Relaxed structures from a DFT study of HCl adsorbed on AlN(0001), with three F for every four top Al atoms

They can include metastable forms and reference structures, such as a clean host or a free molecule. Learned potentials proposed many of the starting structures, and made any amorphous part.

A slab (Al48ClF9H10N48), relaxed in r2SCAN+rVV10 with the first 57 atoms held:
116
Lattice="10.7517 0 0 -5.3759 9.3113 0 0 0 28" pbc="T T F"
H 1.787 0.009 5
H -0.885 1.552 5
H 1.787 3.095 5
H 7.163 3.113 5
H 4.49 4.655 5
H 1.787 6.216 5
H 7.163 6.198 5
H -0.885 7.759 5
H 1.787 9.302 5
N 7.169 0.002 6.022
N 4.48 1.552 6.022
N 9.854 1.552 6.023
N 1.793 3.105 6.023
N 7.169 3.102 6.022
N -0.896 4.656 6.022
N 4.478 4.656 6.023
N -3.583 6.209 6.022
N 1.793 6.206 6.023
N -0.898 7.759 6.023
N 4.48 7.759 6.022
N -3.583 9.309 6.023
Al 3.621 0.064 6.586
Al 0.896 1.552 6.617
Al 6.199 1.552 6.586
Al 3.621 3.04 6.586
Al -1.755 3.167 6.586
Al 0.823 4.655 6.586
Al 6.272 4.656 6.617
Al -1.755 6.144 6.586
Al 3.621 6.271 6.586
Al 0.896 7.759 6.617
Al 6.199 7.759 6.586
Al 3.621 9.248 6.586
N 3.584 0 8.481
N 8.96 0 8.481
N 0.896 1.552 8.481
N 6.272 1.552 8.481
N -1.792 3.104 8.481
N 3.584 3.104 8.481
N 0.896 4.656 8.481
N 6.272 4.656 8.481
N -1.792 6.207 8.481
N 3.584 6.207 8.481
N -4.48 7.759 8.481
N 0.896 7.759 8.481
Al 1.792 0 9.069
Al 7.168 0 9.069
Al -0.896 1.552 9.069
Al 4.48 1.552 9.069
Al 1.792 3.104 9.069
Al 7.168 3.104 9.069
Al -0.896 4.656 9.069
Al 4.48 4.656 9.069
Al -3.584 6.207 9.069
Al 1.792 6.207 9.069
Al -0.896 7.759 9.069
Al 4.48 7.759 9.069
N 4.501 1.577 10.94
N -0.887 4.638 10.936
N 4.451 4.665 10.923
N 7.158 6.219 10.923
N -0.876 7.74 10.916
N -3.584 9.306 10.949
N 7.15 0.011 10.996
N -0.885 1.542 10.982
N 1.776 3.079 10.954
N 7.178 3.104 10.959
N 1.785 6.22 10.966
N 4.49 7.769 10.976
Al 3.568 3.111 11.542
Al 6.248 4.669 11.483
Al -1.795 6.191 11.496
Al -1.767 9.307 11.462
Al 8.952 -0.001 11.615
Al 0.908 1.522 11.63
Al 6.269 1.582 11.63
Al -1.775 3.102 11.59
Al 0.899 4.643 11.56
Al 3.583 6.222 11.575
Al -4.463 7.761 11.617
Al 0.881 7.762 11.61
N 6.194 4.697 13.3
N -1.808 6.167 13.332
N -1.68 9.291 13.267
N 3.548 3.12 13.416
N 0.916 4.632 13.437
N -1.764 3.122 13.494
N 3.572 6.226 13.463
N -4.409 7.744 13.543
N 0.837 7.745 13.538
N 3.553 9.306 13.506
N 0.945 1.475 13.56
N 6.248 1.662 13.602
Al 4.372 1.552 14
Al 7.19 3.301 14.03
Al 4.468 4.656 14
Al 7.213 6.1 14.015
Al 1.783 6.2 14.025
Al -1.016 7.71 13.985
Al 9.857 1.531 14.124
Al 1.792 3.084 14.081
Al -0.875 4.712 14.072
Al 4.507 7.765 14.111
Al -3.342 9.259 14.137
Al 7.131 0.026 14.155
F 3.197 1.198 15.334
F 7.592 4.694 15.275
F -2.323 7.92 15.28
F 4.708 4.411 15.638
F -0.602 5.419 15.586
F 9.784 1.641 15.78
F 1.949 6.072 15.792
F 4.607 7.706 15.767
F 1.511 9.308 15.8
H 1.795 5.019 16.14
Cl 1.668 3.443 16.292

A slab (Al48ClF9H10N48), relaxed in r2SCAN+rVV10 with the first 57 atoms held:
116
Lattice="10.7517 0 0 -5.3759 9.3113 0 0 0 28" pbc="T T F"
H 1.787 0.009 5
H -0.885 1.552 5
H 1.787 3.095 5
H 7.163 3.113 5
H 4.49 4.655 5
H 1.787 6.216 5
H 7.163 6.198 5
H -0.885 7.759 5
H 1.787 9.302 5
N 7.169 0.002 6.022
N 4.48 1.552 6.022
N 9.854 1.552 6.023
N 1.793 3.105 6.023
N 7.169 3.102 6.022
N -0.896 4.656 6.022
N 4.478 4.656 6.023
N -3.583 6.209 6.022
N 1.793 6.206 6.023
N -0.898 7.759 6.023
N 4.48 7.759 6.022
N -3.583 9.309 6.023
Al 3.621 0.064 6.586
Al 0.896 1.552 6.617
Al 6.199 1.552 6.586
Al 3.621 3.04 6.586
Al -1.755 3.167 6.586
Al 0.823 4.655 6.586
Al 6.272 4.656 6.617
Al -1.755 6.144 6.586
Al 3.621 6.271 6.586
Al 0.896 7.759 6.617
Al 6.199 7.759 6.586
Al 3.621 9.248 6.586
N 3.584 0 8.481
N 8.96 0 8.481
N 0.896 1.552 8.481
N 6.272 1.552 8.481
N -1.792 3.104 8.481
N 3.584 3.104 8.481
N 0.896 4.656 8.481
N 6.272 4.656 8.481
N -1.792 6.207 8.481
N 3.584 6.207 8.481
N -4.48 7.759 8.481
N 0.896 7.759 8.481
Al 1.792 0 9.069
Al 7.168 0 9.069
Al -0.896 1.552 9.069
Al 4.48 1.552 9.069
Al 1.792 3.104 9.069
Al 7.168 3.104 9.069
Al -0.896 4.656 9.069
Al 4.48 4.656 9.069
Al -3.584 6.207 9.069
Al 1.792 6.207 9.069
Al -0.896 7.759 9.069
Al 4.48 7.759 9.069
N 4.479 1.557 10.941
N 1.804 3.101 10.933
N -0.93 4.644 10.927
N 4.49 4.663 10.948
N 1.804 6.21 10.94
N -0.869 7.731 10.936
N 1.786 0.015 10.951
N -0.89 1.554 10.96
N 7.152 3.094 10.964
N 7.155 6.227 10.962
N 4.492 7.772 10.971
N 1.782 9.299 10.976
Al 3.595 3.114 11.549
Al 0.871 4.651 11.475
Al -1.775 9.288 11.487
Al 8.956 0.008 11.598
Al 6.255 1.538 11.601
Al 0.9 1.576 11.582
Al 8.945 3.093 11.586
Al 6.278 4.662 11.576
Al -1.799 6.201 11.558
Al 3.596 6.216 11.563
Al 0.909 7.733 11.613
Al -4.472 7.79 11.611
N 0.819 4.636 13.293
N -1.741 9.241 13.314
N 3.613 3.131 13.449
N -1.813 6.191 13.432
N 3.604 6.211 13.449
N 8.948 0.02 13.477
N 6.191 1.517 13.505
N 0.94 1.634 13.478
N 8.925 3.081 13.472
N 6.28 4.682 13.452
N 0.929 7.656 13.534
N -4.435 7.856 13.553
Al 1.926 0.14 14.024
Al 4.358 1.496 13.993
Al 1.82 3.244 14.026
Al -0.918 4.64 14.02
Al 4.502 4.679 14.045
Al 1.818 6.037 14.004
Al -0.896 7.716 14.049
Al -0.885 1.562 14.104
Al 7.133 3.079 14.089
Al -3.569 6.233 14.055
Al 4.47 7.798 14.109
Al 1.778 9.28 14.135
F 2.941 1.265 15.269
F 2.236 4.625 15.265
F -0.618 1.501 15.741
F 6.996 3.064 15.741
F -0.618 4.757 15.652
F -1.229 7.925 15.669
F 4.776 4.734 15.794
F 4.38 7.618 15.755
F 1.675 9.247 15.783
H 5.749 5.275 16.123
Cl 7.073 6.082 16.271

A slab (Al48ClF9H10N48), relaxed in r2SCAN+rVV10 with the first 57 atoms held:
116
Lattice="10.7517 0 0 -5.3759 9.3113 0 0 0 28" pbc="T T F"
H 1.787 0.009 5
H -0.885 1.552 5
H 1.787 3.095 5
H 7.163 3.113 5
H 4.49 4.655 5
H 1.787 6.216 5
H 7.163 6.198 5
H -0.885 7.759 5
H 1.787 9.302 5
N 7.169 0.002 6.022
N 4.48 1.552 6.022
N 9.854 1.552 6.023
N 1.793 3.105 6.023
N 7.169 3.102 6.022
N -0.896 4.656 6.022
N 4.478 4.656 6.023
N -3.583 6.209 6.022
N 1.793 6.206 6.023
N -0.898 7.759 6.023
N 4.48 7.759 6.022
N -3.583 9.309 6.023
Al 3.621 0.064 6.586
Al 0.896 1.552 6.617
Al 6.199 1.552 6.586
Al 3.621 3.04 6.586
Al -1.755 3.167 6.586
Al 0.823 4.655 6.586
Al 6.272 4.656 6.617
Al -1.755 6.144 6.586
Al 3.621 6.271 6.586
Al 0.896 7.759 6.617
Al 6.199 7.759 6.586
Al 3.621 9.248 6.586
N 3.584 0 8.481
N 8.96 0 8.481
N 0.896 1.552 8.481
N 6.272 1.552 8.481
N -1.792 3.104 8.481
N 3.584 3.104 8.481
N 0.896 4.656 8.481
N 6.272 4.656 8.481
N -1.792 6.207 8.481
N 3.584 6.207 8.481
N -4.48 7.759 8.481
N 0.896 7.759 8.481
Al 1.792 0 9.069
Al 7.168 0 9.069
Al -0.896 1.552 9.069
Al 4.48 1.552 9.069
Al 1.792 3.104 9.069
Al 7.168 3.104 9.069
Al -0.896 4.656 9.069
Al 4.48 4.656 9.069
Al -3.584 6.207 9.069
Al 1.792 6.207 9.069
Al -0.896 7.759 9.069
Al 4.48 7.759 9.069
N 4.502 1.571 10.908
N 1.767 3.086 10.918
N -0.928 4.65 10.93
N 4.493 4.672 10.93
N -0.876 7.74 10.947
N 1.8 0.015 10.953
N -0.887 1.543 10.979
N 7.162 3.095 10.96
N 1.807 6.211 10.965
N 7.153 6.226 10.954
N 4.491 7.766 10.98
N 1.773 9.293 10.993
Al 3.619 0.02 11.491
Al 3.575 3.112 11.464
Al 0.871 4.644 11.482
Al 0.911 1.546 11.618
Al 6.256 1.551 11.61
Al 8.95 3.096 11.573
Al 6.278 4.663 11.566
Al -1.812 6.205 11.556
Al 3.611 6.205 11.591
Al 0.891 7.73 11.635
Al -4.462 7.791 11.623
Al 3.573 9.304 11.602
N 3.724 0.065 13.302
N 3.529 3.139 13.276
N 0.824 4.622 13.31
N 6.284 4.663 13.435
N -1.83 6.198 13.432
N 6.232 1.562 13.528
N 8.942 3.092 13.468
N 3.639 6.173 13.509
N -4.424 7.853 13.535
N 3.556 9.309 13.492
N 0.939 1.565 13.561
N 0.876 7.646 13.605
Al -0.886 1.541 14.04
Al 1.833 3.202 13.992
Al 4.505 4.537 14.038
Al -0.91 4.669 14.002
Al 1.833 6.015 14.014
Al -1.01 7.775 14.008
Al 2.048 0.049 14.146
Al 4.385 1.684 14.069
Al 7.144 3.117 14.066
Al 7.148 6.233 14.116
Al 4.508 7.777 14.118
Al 1.754 9.284 14.135
F 2.968 1.415 15.288
F 4.887 3.336 15.332
F 2.32 4.572 15.259
F -2.194 8.112 15.341
F -0.624 4.804 15.649
F 6.891 5.981 15.743
F -0.925 1.652 15.77
F 4.392 7.763 15.776
F 1.579 9.295 15.794
H 8.738 2.328 16.198
Cl 7.538 3.05 16.338

A slab (Al48ClF9H10N48), relaxed in r2SCAN+rVV10 with the first 57 atoms held:
116
Lattice="10.7517 0 0 -5.3759 9.3113 0 0 0 28" pbc="T T F"
H 1.787 0.009 5
H -0.885 1.552 5
H 1.787 3.095 5
H 7.163 3.113 5
H 4.49 4.655 5
H 1.787 6.216 5
H 7.163 6.198 5
H -0.885 7.759 5
H 1.787 9.302 5
N 7.169 0.002 6.022
N 4.48 1.552 6.022
N 9.854 1.552 6.023
N 1.793 3.105 6.023
N 7.169 3.102 6.022
N -0.896 4.656 6.022
N 4.478 4.656 6.023
N -3.583 6.209 6.022
N 1.793 6.206 6.023
N -0.898 7.759 6.023
N 4.48 7.759 6.022
N -3.583 9.309 6.023
Al 3.621 0.064 6.586
Al 0.896 1.552 6.617
Al 6.199 1.552 6.586
Al 3.621 3.04 6.586
Al -1.755 3.167 6.586
Al 0.823 4.655 6.586
Al 6.272 4.656 6.617
Al -1.755 6.144 6.586
Al 3.621 6.271 6.586
Al 0.896 7.759 6.617
Al 6.199 7.759 6.586
Al 3.621 9.248 6.586
N 3.584 0 8.481
N 8.96 0 8.481
N 0.896 1.552 8.481
N 6.272 1.552 8.481
N -1.792 3.104 8.481
N 3.584 3.104 8.481
N 0.896 4.656 8.481
N 6.272 4.656 8.481
N -1.792 6.207 8.481
N 3.584 6.207 8.481
N -4.48 7.759 8.481
N 0.896 7.759 8.481
Al 1.792 0 9.069
Al 7.168 0 9.069
Al -0.896 1.552 9.069
Al 4.48 1.552 9.069
Al 1.792 3.104 9.069
Al 7.168 3.104 9.069
Al -0.896 4.656 9.069
Al 4.48 4.656 9.069
Al -3.584 6.207 9.069
Al 1.792 6.207 9.069
Al -0.896 7.759 9.069
Al 4.48 7.759 9.069
N 4.5 1.58 10.927
N -0.895 4.64 10.926
N 7.158 6.193 10.935
N -0.883 7.777 10.902
N -3.594 9.291 10.947
N 7.178 0.003 10.954
N -0.886 1.557 10.98
N 1.793 3.073 10.959
N 7.174 3.119 10.97
N 4.475 4.679 10.973
N 1.77 6.202 10.965
N 4.468 7.753 10.978
Al 3.601 0.022 11.475
Al -1.778 6.213 11.463
Al 8.964 0.007 11.607
Al 0.903 1.516 11.599
Al 6.286 1.56 11.582
Al -1.786 3.117 11.623
Al 3.594 3.112 11.555
Al 0.876 4.624 11.552
Al 6.27 4.66 11.607
Al 3.548 6.216 11.611
Al 6.267 7.727 11.576
Al 0.884 7.778 11.555
N 3.633 0.058 13.304
N -1.742 6.262 13.271
N 3.593 3.126 13.438
N 0.858 4.556 13.427
N 0.831 7.795 13.431
N 8.972 0.013 13.498
N 0.961 1.449 13.525
N 6.286 1.558 13.457
N -1.772 3.148 13.524
N 6.25 4.684 13.517
N 3.459 6.221 13.546
N 6.288 7.68 13.473
Al -0.989 7.798 13.949
Al 4.496 1.562 14.024
Al 1.804 3.052 13.983
Al 1.572 6.191 14.015
Al -3.455 9.167 13.981
Al 7.161 0.001 14.091
Al -0.876 1.565 14.128
Al 4.445 4.681 14.055
Al -0.959 4.792 14.138
Al -3.432 6.156 14.066
Al 4.474 7.759 14.113
Al 7.17 3.106 14.15
F -2.469 7.967 15.214
F -2.464 5.196 15.33
F 0.166 6.009 15.291
F 4.109 1.377 15.643
F 1.711 9.005 15.724
F -0.695 1.733 15.771
F 6.951 2.917 15.781
F 1.918 3.202 15.765
F 4.721 7.673 15.757
H 2.874 3.686 16.105
Cl 4.181 4.569 16.282

A slab (Al48ClF9H10N48), relaxed in r2SCAN+rVV10 with the first 57 atoms held:
116
Lattice="10.7517 0 0 -5.3759 9.3113 0 0 0 28" pbc="T T F"
H 1.787 0.009 5
H -0.885 1.552 5
H 1.787 3.095 5
H 7.163 3.113 5
H 4.49 4.655 5
H 1.787 6.216 5
H 7.163 6.198 5
H -0.885 7.759 5
H 1.787 9.302 5
N 7.169 0.002 6.022
N 4.48 1.552 6.022
N 9.854 1.552 6.023
N 1.793 3.105 6.023
N 7.169 3.102 6.022
N -0.896 4.656 6.022
N 4.478 4.656 6.023
N -3.583 6.209 6.022
N 1.793 6.206 6.023
N -0.898 7.759 6.023
N 4.48 7.759 6.022
N -3.583 9.309 6.023
Al 3.621 0.064 6.586
Al 0.896 1.552 6.617
Al 6.199 1.552 6.586
Al 3.621 3.04 6.586
Al -1.755 3.167 6.586
Al 0.823 4.655 6.586
Al 6.272 4.656 6.617
Al -1.755 6.144 6.586
Al 3.621 6.271 6.586
Al 0.896 7.759 6.617
Al 6.199 7.759 6.586
Al 3.621 9.248 6.586
N 3.584 0 8.481
N 8.96 0 8.481
N 0.896 1.552 8.481
N 6.272 1.552 8.481
N -1.792 3.104 8.481
N 3.584 3.104 8.481
N 0.896 4.656 8.481
N 6.272 4.656 8.481
N -1.792 6.207 8.481
N 3.584 6.207 8.481
N -4.48 7.759 8.481
N 0.896 7.759 8.481
Al 1.792 0 9.069
Al 7.168 0 9.069
Al -0.896 1.552 9.069
Al 4.48 1.552 9.069
Al 1.792 3.104 9.069
Al 7.168 3.104 9.069
Al -0.896 4.656 9.069
Al 4.48 4.656 9.069
Al -3.584 6.207 9.069
Al 1.792 6.207 9.069
Al -0.896 7.759 9.069
Al 4.48 7.759 9.069
N 1.779 0.02 10.948
N 4.482 1.547 10.919
N 1.782 3.106 10.939
N 4.48 4.661 10.933
N -3.578 6.242 10.943
N -0.868 7.732 10.925
N 9.847 1.56 10.977
N 7.155 3.101 10.957
N -0.913 4.635 10.964
N 1.808 6.202 10.966
N 4.488 7.751 10.988
N 1.794 9.31 10.957
Al 3.583 3.099 11.511
Al 6.275 4.685 11.51
Al -1.778 9.29 11.473
Al 6.252 1.54 11.571
Al 0.889 1.574 11.592
Al 8.928 3.098 11.618
Al 0.885 4.652 11.564
Al -1.788 6.202 11.562
Al 3.6 6.192 11.614
Al -4.468 7.789 11.616
Al 0.913 7.754 11.577
Al 3.585 9.307 11.602
N 6.278 4.74 13.341
N -1.742 9.245 13.293
N 3.592 3.079 13.355
N 0.863 4.657 13.441
N -1.78 6.196 13.438
N 6.192 1.534 13.47
N 0.899 1.613 13.488
N 0.934 7.739 13.457
N -4.422 7.853 13.547
N 3.583 9.301 13.48
N 8.847 3.1 13.566
N 3.619 6.137 13.553
Al 1.925 0.129 14.011
Al 4.352 1.504 14.003
Al 6.969 3.146 14.015
Al 4.55 4.53 14.036
Al 1.799 6.179 14.039
Al -0.877 7.748 14.008
Al 7.161 0.005 14.093
Al 9.839 1.541 14.126
Al 1.849 3.16 14.084
Al -0.924 4.652 14.064
Al -3.563 6.234 14.061
Al 4.503 7.768 14.144
F 2.941 1.179 15.258
F 5.487 3.415 15.271
F 2.348 3.804 15.575
F 7.071 0.185 15.74
F 7.124 5.91 15.692
F -1.039 7.933 15.654
F -0.744 1.539 15.775
F 1.516 6.277 15.812
F 4.46 7.658 15.794
H 0.685 5.675 16.134
Cl -0.683 4.731 16.259

A slab (Al48ClF9H10N48), relaxed in r2SCAN+rVV10 with the first 57 atoms held:
116
Lattice="10.7517 0 0 -5.3759 9.3113 0 0 0 28" pbc="T T F"
H 1.787 0.009 5
H -0.885 1.552 5
H 1.787 3.095 5
H 7.163 3.113 5
H 4.49 4.655 5
H 1.787 6.216 5
H 7.163 6.198 5
H -0.885 7.759 5
H 1.787 9.302 5
N 7.169 0.002 6.022
N 4.48 1.552 6.022
N 9.854 1.552 6.023
N 1.793 3.105 6.023
N 7.169 3.102 6.022
N -0.896 4.656 6.022
N 4.478 4.656 6.023
N -3.583 6.209 6.022
N 1.793 6.206 6.023
N -0.898 7.759 6.023
N 4.48 7.759 6.022
N -3.583 9.309 6.023
Al 3.621 0.064 6.586
Al 0.896 1.552 6.617
Al 6.199 1.552 6.586
Al 3.621 3.04 6.586
Al -1.755 3.167 6.586
Al 0.823 4.655 6.586
Al 6.272 4.656 6.617
Al -1.755 6.144 6.586
Al 3.621 6.271 6.586
Al 0.896 7.759 6.617
Al 6.199 7.759 6.586
Al 3.621 9.248 6.586
N 3.584 0 8.481
N 8.96 0 8.481
N 0.896 1.552 8.481
N 6.272 1.552 8.481
N -1.792 3.104 8.481
N 3.584 3.104 8.481
N 0.896 4.656 8.481
N 6.272 4.656 8.481
N -1.792 6.207 8.481
N 3.584 6.207 8.481
N -4.48 7.759 8.481
N 0.896 7.759 8.481
Al 1.792 0 9.069
Al 7.168 0 9.069
Al -0.896 1.552 9.069
Al 4.48 1.552 9.069
Al 1.792 3.104 9.069
Al 7.168 3.104 9.069
Al -0.896 4.656 9.069
Al 4.48 4.656 9.069
Al -3.584 6.207 9.069
Al 1.792 6.207 9.069
Al -0.896 7.759 9.069
Al 4.48 7.759 9.069
N 4.501 1.577 10.93
N 1.799 3.077 10.947
N -0.923 4.646 10.908
N 7.148 6.205 10.93
N -0.868 7.771 10.918
N -0.871 1.559 10.993
N 7.178 3.105 10.96
N 4.472 4.678 10.954
N 1.775 6.208 10.953
N 4.469 7.753 10.98
N -3.594 9.3 10.965
N 1.795 9.299 10.979
Al 3.606 0.016 11.482
Al 0.862 4.635 11.491
Al -1.794 6.22 11.464
Al 8.971 0.006 11.601
Al 0.924 1.542 11.634
Al 6.284 1.557 11.572
Al -1.782 3.117 11.61
Al 3.596 3.119 11.556
Al 6.263 4.654 11.566
Al 3.548 6.208 11.623
Al 0.894 7.744 11.618
Al 6.261 7.735 11.591
N 3.649 0.046 13.31
N 0.77 4.567 13.302
N -1.795 6.273 13.276
N 3.611 3.132 13.431
N 6.26 4.649 13.434
N 8.976 0.023 13.492
N 6.291 1.562 13.467
N -1.78 3.143 13.527
N 3.475 6.206 13.535
N 6.274 7.694 13.509
N 1.004 1.512 13.605
N 0.863 7.729 13.56
Al 4.476 1.571 14.002
Al 1.836 3.211 14.008
Al -3.494 6.126 14.038
Al -1.001 7.773 13.992
Al -3.438 9.179 14.013
Al 1.797 9.298 14.039
Al -0.853 1.571 14.135
Al 7.169 3.131 14.065
Al 4.468 4.685 14.116
Al -0.963 4.803 14.068
Al 1.622 6.01 14.146
Al 4.451 7.744 14.118
F 2.136 4.404 15.341
F -2.646 5.195 15.332
F -0.022 5.897 15.288
F -2.432 8.037 15.259
F 4.216 1.391 15.649
F 4.814 4.78 15.743
F 7.094 0.076 15.77
F -0.774 1.729 15.793
F 4.521 7.837 15.776
H 7.054 1.355 16.197
Cl 7.032 2.756 16.338

A slab (Al48ClF9H10N48), relaxed in r2SCAN+rVV10 with the first 57 atoms held:
116
Lattice="10.7517 0 0 -5.3759 9.3113 0 0 0 28" pbc="T T F"
H 1.787 0.009 5
H -0.885 1.552 5
H 1.787 3.095 5
H 7.163 3.113 5
H 4.49 4.655 5
H 1.787 6.216 5
H 7.163 6.198 5
H -0.885 7.759 5
H 1.787 9.302 5
N 7.169 0.002 6.022
N 4.48 1.552 6.022
N 9.854 1.552 6.023
N 1.793 3.105 6.023
N 7.169 3.102 6.022
N -0.896 4.656 6.022
N 4.478 4.656 6.023
N -3.583 6.209 6.022
N 1.793 6.206 6.023
N -0.898 7.759 6.023
N 4.48 7.759 6.022
N -3.583 9.309 6.023
Al 3.621 0.064 6.586
Al 0.896 1.552 6.617
Al 6.199 1.552 6.586
Al 3.621 3.04 6.586
Al -1.755 3.167 6.586
Al 0.823 4.655 6.586
Al 6.272 4.656 6.617
Al -1.755 6.144 6.586
Al 3.621 6.271 6.586
Al 0.896 7.759 6.617
Al 6.199 7.759 6.586
Al 3.621 9.248 6.586
N 3.584 0 8.481
N 8.96 0 8.481
N 0.896 1.552 8.481
N 6.272 1.552 8.481
N -1.792 3.104 8.481
N 3.584 3.104 8.481
N 0.896 4.656 8.481
N 6.272 4.656 8.481
N -1.792 6.207 8.481
N 3.584 6.207 8.481
N -4.48 7.759 8.481
N 0.896 7.759 8.481
Al 1.792 0 9.069
Al 7.168 0 9.069
Al -0.896 1.552 9.069
Al 4.48 1.552 9.069
Al 1.792 3.104 9.069
Al 7.168 3.104 9.069
Al -0.896 4.656 9.069
Al 4.48 4.656 9.069
Al -3.584 6.207 9.069
Al 1.792 6.207 9.069
Al -0.896 7.759 9.069
Al 4.48 7.759 9.069
N 4.504 1.58 10.938
N 7.184 3.108 10.94
N 4.444 4.665 10.924
N -3.574 6.202 10.926
N -0.889 7.755 10.944
N -3.588 9.298 10.948
N 7.157 0.002 10.98
N -0.884 1.545 10.972
N 1.781 3.08 10.963
N -0.887 4.647 10.953
N 1.775 6.225 10.969
N 4.483 7.76 10.957
Al 3.603 0.021 11.489
Al 6.243 4.659 11.474
Al -1.784 6.198 11.548
Al 0.906 1.52 11.601
Al 6.288 1.579 11.599
Al -1.779 3.103 11.578
Al 3.577 3.108 11.562
Al 0.903 4.652 11.58
Al 3.569 6.222 11.583
Al 6.276 7.729 11.568
Al 0.878 7.771 11.63
Al 3.58 9.304 11.588
N 3.631 0.068 13.318
N 6.18 4.669 13.285
N 3.562 3.11 13.446
N -1.779 6.186 13.431
N 0.934 1.449 13.533
N 6.313 1.654 13.508
N -1.767 3.099 13.483
N 0.922 4.63 13.457
N 3.56 6.241 13.462
N 6.313 7.667 13.461
N 3.582 9.304 13.47
N 0.817 7.796 13.561
Al 4.498 1.584 14.042
Al 1.801 3.075 14.047
Al 7.182 3.279 14.01
Al 4.451 4.676 14.016
Al 7.192 6.055 14.02
Al -1.036 7.804 14.013
Al -3.457 9.157 14.009
Al 7.164 0.05 14.136
Al 9.856 1.518 14.053
Al -0.859 4.665 14.102
Al 1.775 6.218 14.125
Al 4.5 7.755 14.095
F 7.527 4.667 15.273
F -2.464 8.062 15.273
F 4.367 1.314 15.677
F 4.69 4.569 15.657
F -0.678 4.781 15.747
F 4.812 7.967 15.717
F 7.293 0.247 15.775
F -0.729 1.728 15.797
F 1.859 6.215 15.773
H 0.287 2.252 16.136
Cl 1.68 2.852 16.281
